Relaxed crystal structures

NaHf3S6 (P-3m1), relaxed in r2SCAN+rVV10:
{"group": "P-3m1", "cell": {"a": 3.614, "c": 18.636}, "sites": [["Na", "1a", 0, 0, 0], ["Hf", "1b", 0, 0, 0.5], ["Hf", "2c", 0, 0, 0.1866], ["S", "2d", "1/3", "2/3", 0.1025], ["S", "2d", "1/3", "2/3", 0.4224], ["S", "2d", "1/3", "2/3", 0.7376]]}

NaHf3S6 (C2/m), relaxed in r2SCAN+rVV10:
{"group": "C2/m", "cell": {"a": 6.244, "b": 10.817, "c": 7.028, "beta": 107.26}, "sites": [["Na", "2b", 0, 0.5, 0], ["Hf", "2c", 0, 0, 0.5], ["Hf", "4h", 0, 0.3336, 0.5], ["S", "4i", 0.2581, 0, 0.2797], ["S", "8j", 0.2608, 0.3325, 0.2802]]}

Cs2Hf3Se6 (C2/m), relaxed in r2SCAN+rVV10:
{"group": "C2/m", "cell": {"a": 6.571, "b": 11.377, "c": 8.849, "beta": 104.35}, "sites": [["Cs", "4g", 0, 0.1667, 0], ["Hf", "2c", 0, 0, 0.5], ["Hf", "4h", 0, 0.3323, 0.5], ["Se", "4i", 0.276, 0, 0.3172], ["Se", "8j", 0.2299, 0.1649, 0.6832]]}

Cs2Hf3Se6 (P21/c), no spin, relaxed in r2SCAN+rVV10:
{"group": "P2_1/c", "cell": {"a": 8.922, "b": 11.291, "c": 6.569, "beta": 103.63}, "sites": [["Cs", "4e", 0.0059, 0.1502, 0.1886], ["Hf", "2d", 0.5, 0, 0.5], ["Hf", "4e", 0.4967, 0.332, 0.5066], ["Se", "4e", 0.3201, -0.0035, 0.1087], ["Se", "4e", 0.3156, 0.3359, 0.1164], ["Se", "4e", 0.3186, 0.6676, 0.1024]]}

RbHf2Se6 (Immm), relaxed in r2SCAN+rVV10:
{"group": "Immm", "cell": {"a": 3.753, "b": 5.332, "c": 22.701}, "sites": [["Rb", "2a", 0, 0, 0], ["Hf", "4i", 0, 0, 0.1834], ["Se", "4j", 0.5, 0, 0.2694], ["Se", "8l", 0, 0.2515, 0.3845]]}

TlHfTe2 (P-3m1), relaxed in r2SCAN+rVV10:
{"group": "P-3m1", "cell": {"a": 3.963, "c": 8.816}, "sites": [["Tl", "1a", 0, 0, 0], ["Hf", "1b", 0, 0, 0.5], ["Te", "2d", "1/3", "2/3", 0.3004]]}

TlHfTe2 (R-3m), relaxed in r2SCAN+rVV10:
{"group": "R-3m", "cell": {"a": 3.932, "c": 27.467}, "sites": [["Tl", "3a", 0, 0, 0], ["Hf", "3b", 0, 0, 0.5], ["Te", "6c", 0, 0, 0.2312]]}

KHfTe2 (P-3m1), no spin, relaxed in r2SCAN+rVV10:
{"group": "P-3m1", "cell": {"a": 4.093, "c": 8.43}, "sites": [["K", "1a", 0, 0, 0], ["Hf", "1b", 0, 0, 0.5], ["Te", "2d", "1/3", "2/3", 0.2976]]}

KHfTe2 (R-3m), no spin, relaxed in r2SCAN+rVV10:
{"group": "R-3m", "cell": {"a": 4.125, "c": 24.748}, "sites": [["K", "3a", 0, 0, 0], ["Hf", "3b", 0, 0, 0.5], ["Te", "6c", 0, 0, 0.2347]]}

LiHf3Se6 (P-3m1), relaxed in r2SCAN+rVV10:
{"group": "P-3m1", "cell": {"a": 3.727, "c": 18.989}, "sites": [["Li", "1a", 0, 0, 0], ["Hf", "1b", 0, 0, 0.5], ["Hf", "2c", 0, 0, 0.1751], ["Se", "2d", "1/3", "2/3", 0.087], ["Se", "2d", "1/3", "2/3", 0.4173], ["Se", "2d", "1/3", "2/3", 0.7439]]}

LiHf3Se6 (P-31m), relaxed in r2SCAN+rVV10:
{"group": "P-31m", "cell": {"a": 6.44, "c": 6.459}, "sites": [["Li", "1a", 0, 0, 0], ["Hf", "1b", 0, 0, 0.5], ["Hf", "2d", "1/3", "2/3", 0.5], ["Se", "6k", 0.3351, 0, 0.2527]]}
